Relaxed surfaces of YPdSb (Pnma)

Miller indices refer to the conventional cell with roughly a = 7.2 Å, b = 4.6 Å, c = 7.9 Å. A slab's termination, or an adsorbate's site, needn't be the most stable one. Unless it was free, the lattice is the bulk crystal's, which may come from another functional.

A (013) slab (20 Pd, 20 Sb and 20 Y atoms), relaxed in r2SCAN+rVV10:
60
Lattice="7.3654 0 0 0 15.4939 0 0 0 25.1499" pbc="T T F"
Sb 5.496 4.136 7.472
Sb 5.552 11.883 7.472
Y 0.012 1.674 7.945
Sb 1.663 7.116 7.902
Y 3.671 9.421 7.945
Sb 2.02 14.862 7.902
Pd 6.196 6.715 8.246
Pd 4.852 14.462 8.246
Pd 0.697 4.558 8.304
Pd 2.986 12.305 8.304
Y 3.718 1.844 8.504
Y 7.331 9.591 8.504
Y 3.736 5.54 9.673
Y 7.312 13.287 9.673
Pd 6.071 3.23 10.106
Pd 4.977 10.977 10.106
Sb 5.783 0.525 10.248
Sb 5.266 8.272 10.248
Sb 1.72 3.248 10.348
Sb 1.963 10.995 10.348
Pd 1.391 0.559 10.358
Pd 2.291 8.306 10.358
Y 0.107 6.03 10.676
Y 3.576 13.777 10.676
Y 3.755 1.771 12.311
Sb 5.335 4.494 12.341
Y 7.293 9.518 12.311
Sb 5.714 12.241 12.341
Pd 2.483 4.603 12.539
Pd 1.2 12.35 12.539
Pd 4.883 7.125 12.61
Pd 6.165 14.872 12.61
Y 0.073 2.211 12.839
Sb 2.031 7.234 12.809
Y 3.61 9.957 12.839
Sb 1.652 14.981 12.809
Y 7.258 5.699 14.474
Y 3.79 13.446 14.474
Sb 5.402 0.733 14.802
Pd 5.074 3.422 14.792
Sb 5.646 8.48 14.802
Pd 5.974 11.169 14.792
Sb 2.1 3.456 14.901
Sb 1.583 11.203 14.901
Pd 2.388 0.752 15.044
Pd 1.294 8.499 15.044
Y 3.63 6.188 15.477
Y 0.053 13.935 15.477
Y 0.035 2.138 16.646
Y 3.648 9.885 16.646
Pd 6.669 7.17 16.846
Pd 4.379 14.917 16.846
Pd 1.17 5.013 16.904
Pd 2.513 12.76 16.904
Y 3.695 2.308 17.205
Sb 5.703 4.613 17.248
Y 7.353 10.055 17.205
Sb 5.346 12.36 17.248
Sb 1.87 7.592 17.678
Sb 1.813 15.339 17.678
